Relaxed structures from a DFT study of TaN (P-6m2); WC-type structure, in biaxial tension in (0001)

They can include metastable forms, forms that only their symmetry keeps from distorting, and reference structures, such as a clean host or a free molecule. Many lattices were held, and may come from another functional.

The crystal (TaN), relaxed in r2SCAN with its biaxial tensile strain held at 0.8% and its other strains free:
{"group": "P-6m2", "cell": {"a": 2.959, "c": 2.877}, "sites": [["N", "1d", "1/3", "2/3", 0.5], ["Ta", "1a", 0, 0, 0]]}

The crystal (TaN), relaxed in r2SCAN with its biaxial tensile strain held at 2% and its other strains free:
{"group": "P-6m2", "cell": {"a": 2.995, "c": 2.865}, "sites": [["N", "1d", "1/3", "2/3", 0.5], ["Ta", "1a", 0, 0, 0]]}

The crystal (TaN), relaxed in r2SCAN with its biaxial tensile strain held at 4% and its other strains free:
{"group": "P-6m2", "cell": {"a": 3.053, "c": 2.849}, "sites": [["N", "1d", "1/3", "2/3", 0.5], ["Ta", "1a", 0, 0, 0]]}

The crystal (TaN), relaxed in r2SCAN with its biaxial tensile strain held at 6% and its other strains free:
{"group": "P-6m2", "cell": {"a": 3.112, "c": 2.834}, "sites": [["N", "1d", "1/3", "2/3", 0.5], ["Ta", "1a", 0, 0, 0]]}

The crystal (TaN), relaxed in r2SCAN with its biaxial tensile strain held at 8% and its other strains free:
{"group": "P-6m2", "cell": {"a": 3.171, "c": 2.821}, "sites": [["N", "1d", "1/3", "2/3", 0.5], ["Ta", "1a", 0, 0, 0]]}

The crystal (TaN), relaxed in r2SCAN with its biaxial tensile strain held at 10% and its other strains free:
{"group": "P-6m2", "cell": {"a": 3.229, "c": 2.81}, "sites": [["N", "1d", "1/3", "2/3", 0.5], ["Ta", "1a", 0, 0, 0]]}

The crystal (TaN), relaxed in r2SCAN with its biaxial tensile strain held at 12% and its other strains free:
{"group": "P-6m2", "cell": {"a": 3.288, "c": 2.8}, "sites": [["N", "1d", "1/3", "2/3", 0.5], ["Ta", "1a", 0, 0, 0]]}

The crystal (TaN), relaxed in r2SCAN with its biaxial tensile strain held at 14% and its other strains free:
{"group": "P-6m2", "cell": {"a": 3.347, "c": 2.793}, "sites": [["N", "1d", "1/3", "2/3", 0.5], ["Ta", "1a", 0, 0, 0]]}

The crystal (TaN), relaxed in r2SCAN with its biaxial tensile strain held at 16% and its other strains free:
{"group": "P-6m2", "cell": {"a": 3.406, "c": 2.784}, "sites": [["N", "1d", "1/3", "2/3", 0.5], ["Ta", "1a", 0, 0, 0]]}

The crystal (TaN), relaxed in r2SCAN with its biaxial tensile strain held at 18% and its other strains free:
{"group": "P-6m2", "cell": {"a": 3.464, "c": 2.776}, "sites": [["N", "1d", "1/3", "2/3", 0.5], ["Ta", "1a", 0, 0, 0]]}

The crystal (TaN), relaxed in r2SCAN with its biaxial tensile strain held at 20% and its other strains free:
{"group": "P-6m2", "cell": {"a": 3.523, "c": 2.769}, "sites": [["N", "1d", "1/3", "2/3", 0.5], ["Ta", "1a", 0, 0, 0]]}

The crystal (TaN), relaxed in r2SCAN with its biaxial tensile strain held at 24% and its other strains free:
{"group": "P-6m2", "cell": {"a": 3.64, "c": 2.752}, "sites": [["N", "1d", "1/3", "2/3", 0.5], ["Ta", "1a", 0, 0, 0]]}

The crystal (TaN), relaxed in r2SCAN with its biaxial tensile strain held at 26% and its other strains free:
{"group": "P-6m2", "cell": {"a": 3.699, "c": 2.742}, "sites": [["N", "1d", "1/3", "2/3", 0.5], ["Ta", "1a", 0, 0, 0]]}

The crystal (TaN), relaxed in r2SCAN with its biaxial tensile strain held at 22% and its other strains free:
{"group": "P-6m2", "cell": {"a": 3.582, "c": 2.76}, "sites": [["N", "1d", "1/3", "2/3", 0.5], ["Ta", "1a", 0, 0, 0]]}

The crystal (TaN), relaxed in PBEsol with its biaxial tensile strain held at 0.8% and its other strains free:
{"group": "P-6m2", "cell": {"a": 2.948, "c": 2.864}, "sites": [["N", "1d", "1/3", "2/3", 0.5], ["Ta", "1a", 0, 0, 0]]}

The crystal (TaN), relaxed in PBEsol with its biaxial tensile strain held at 2% and its other strains free:
{"group": "P-6m2", "cell": {"a": 2.984, "c": 2.852}, "sites": [["N", "1d", "1/3", "2/3", 0.5], ["Ta", "1a", 0, 0, 0]]}

The crystal (TaN), relaxed in PBEsol with its biaxial tensile strain held at 4% and its other strains free:
{"group": "P-6m2", "cell": {"a": 3.042, "c": 2.834}, "sites": [["N", "1d", "1/3", "2/3", 0.5], ["Ta", "1a", 0, 0, 0]]}

The crystal (TaN), relaxed in PBEsol with its biaxial tensile strain held at 6% and its other strains free:
{"group": "P-6m2", "cell": {"a": 3.101, "c": 2.819}, "sites": [["N", "1d", "1/3", "2/3", 0.5], ["Ta", "1a", 0, 0, 0]]}

The crystal (TaN), relaxed in PBEsol with its biaxial tensile strain held at 8% and its other strains free:
{"group": "P-6m2", "cell": {"a": 3.159, "c": 2.806}, "sites": [["N", "1d", "1/3", "2/3", 0.5], ["Ta", "1a", 0, 0, 0]]}

The crystal (TaN), relaxed in PBEsol with its biaxial tensile strain held at 10% and its other strains free:
{"group": "P-6m2", "cell": {"a": 3.218, "c": 2.794}, "sites": [["N", "1d", "1/3", "2/3", 0.5], ["Ta", "1a", 0, 0, 0]]}

The crystal (TaN), relaxed in PBEsol with its biaxial tensile strain held at 12% and its other strains free:
{"group": "P-6m2", "cell": {"a": 3.276, "c": 2.783}, "sites": [["N", "1d", "1/3", "2/3", 0.5], ["Ta", "1a", 0, 0, 0]]}

The crystal (TaN), relaxed in PBEsol with its biaxial tensile strain held at 14% and its other strains free:
{"group": "P-6m2", "cell": {"a": 3.335, "c": 2.774}, "sites": [["N", "1d", "1/3", "2/3", 0.5], ["Ta", "1a", 0, 0, 0]]}

The crystal (TaN), relaxed in PBEsol with its biaxial tensile strain held at 16% and its other strains free:
{"group": "P-6m2", "cell": {"a": 3.393, "c": 2.763}, "sites": [["N", "1d", "1/3", "2/3", 0.5], ["Ta", "1a", 0, 0, 0]]}

The crystal (TaN), relaxed in PBEsol with its biaxial tensile strain held at 18% and its other strains free:
{"group": "P-6m2", "cell": {"a": 3.452, "c": 2.755}, "sites": [["N", "1d", "1/3", "2/3", 0.5], ["Ta", "1a", 0, 0, 0]]}

The crystal (TaN), relaxed in PBEsol with its biaxial tensile strain held at 22% and its other strains free:
{"group": "P-6m2", "cell": {"a": 3.569, "c": 2.736}, "sites": [["N", "1d", "1/3", "2/3", 0.5], ["Ta", "1a", 0, 0, 0]]}

The crystal (TaN), relaxed in PBEsol with its biaxial tensile strain held at 24% and its other strains free:
{"group": "P-6m2", "cell": {"a": 3.627, "c": 2.726}, "sites": [["N", "1d", "1/3", "2/3", 0.5], ["Ta", "1a", 0, 0, 0]]}

The crystal (TaN), relaxed in PBEsol with its biaxial tensile strain held at 26% and its other strains free:
{"group": "P-6m2", "cell": {"a": 3.686, "c": 2.715}, "sites": [["N", "1d", "1/3", "2/3", 0.5], ["Ta", "1a", 0, 0, 0]]}

The crystal (TaN), relaxed in PBEsol with its biaxial tensile strain held at 20% and its other strains free:
{"group": "P-6m2", "cell": {"a": 3.51, "c": 2.745}, "sites": [["N", "1d", "1/3", "2/3", 0.5], ["Ta", "1a", 0, 0, 0]]}

The crystal (TaN), relaxed in RPBE with its biaxial tensile strain held at 0.8% and its other strains free:
{"group": "P-6m2", "cell": {"a": 2.988, "c": 2.905}, "sites": [["N", "1d", "1/3", "2/3", 0.5], ["Ta", "1a", 0, 0, 0]]}

The crystal (TaN), relaxed in RPBE with its biaxial tensile strain held at 2% and its other strains free:
{"group": "P-6m2", "cell": {"a": 3.023, "c": 2.894}, "sites": [["N", "1d", "1/3", "2/3", 0.5], ["Ta", "1a", 0, 0, 0]]}

The crystal (TaN), relaxed in RPBE with its biaxial tensile strain held at 4% and its other strains free:
{"group": "P-6m2", "cell": {"a": 3.083, "c": 2.877}, "sites": [["N", "1d", "1/3", "2/3", 0.5], ["Ta", "1a", 0, 0, 0]]}

The crystal (TaN), relaxed in RPBE with its biaxial tensile strain held at 6% and its other strains free:
{"group": "P-6m2", "cell": {"a": 3.142, "c": 2.863}, "sites": [["N", "1d", "1/3", "2/3", 0.5], ["Ta", "1a", 0, 0, 0]]}

The crystal (TaN), relaxed in RPBE with its biaxial tensile strain held at 8% and its other strains free:
{"group": "P-6m2", "cell": {"a": 3.201, "c": 2.85}, "sites": [["N", "1d", "1/3", "2/3", 0.5], ["Ta", "1a", 0, 0, 0]]}

The crystal (TaN), relaxed in RPBE with its biaxial tensile strain held at 10% and its other strains free:
{"group": "P-6m2", "cell": {"a": 3.26, "c": 2.84}, "sites": [["N", "1d", "1/3", "2/3", 0.5], ["Ta", "1a", 0, 0, 0]]}

The crystal (TaN), relaxed in RPBE with its biaxial tensile strain held at 12% and its other strains free:
{"group": "P-6m2", "cell": {"a": 3.32, "c": 2.83}, "sites": [["N", "1d", "1/3", "2/3", 0.5], ["Ta", "1a", 0, 0, 0]]}

The crystal (TaN), relaxed in RPBE with its biaxial tensile strain held at 14% and its other strains free:
{"group": "P-6m2", "cell": {"a": 3.379, "c": 2.821}, "sites": [["N", "1d", "1/3", "2/3", 0.5], ["Ta", "1a", 0, 0, 0]]}

The crystal (TaN), relaxed in RPBE with its biaxial tensile strain held at 16% and its other strains free:
{"group": "P-6m2", "cell": {"a": 3.438, "c": 2.811}, "sites": [["N", "1d", "1/3", "2/3", 0.5], ["Ta", "1a", 0, 0, 0]]}

The crystal (TaN), relaxed in RPBE with its biaxial tensile strain held at 18% and its other strains free:
{"group": "P-6m2", "cell": {"a": 3.497, "c": 2.804}, "sites": [["N", "1d", "1/3", "2/3", 0.5], ["Ta", "1a", 0, 0, 0]]}

The crystal (TaN), relaxed in RPBE with its biaxial tensile strain held at 22% and its other strains free:
{"group": "P-6m2", "cell": {"a": 3.616, "c": 2.786}, "sites": [["N", "1d", "1/3", "2/3", 0.5], ["Ta", "1a", 0, 0, 0]]}

The crystal (TaN), relaxed in RPBE with its biaxial tensile strain held at 24% and its other strains free:
{"group": "P-6m2", "cell": {"a": 3.675, "c": 2.777}, "sites": [["N", "1d", "1/3", "2/3", 0.5], ["Ta", "1a", 0, 0, 0]]}

The crystal (TaN), relaxed in RPBE with its biaxial tensile strain held at 26% and its other strains free:
{"group": "P-6m2", "cell": {"a": 3.735, "c": 2.766}, "sites": [["N", "1d", "1/3", "2/3", 0.5], ["Ta", "1a", 0, 0, 0]]}

The crystal (TaN), relaxed in RPBE with its biaxial tensile strain held at 20% and its other strains free:
{"group": "P-6m2", "cell": {"a": 3.557, "c": 2.795}, "sites": [["N", "1d", "1/3", "2/3", 0.5], ["Ta", "1a", 0, 0, 0]]}
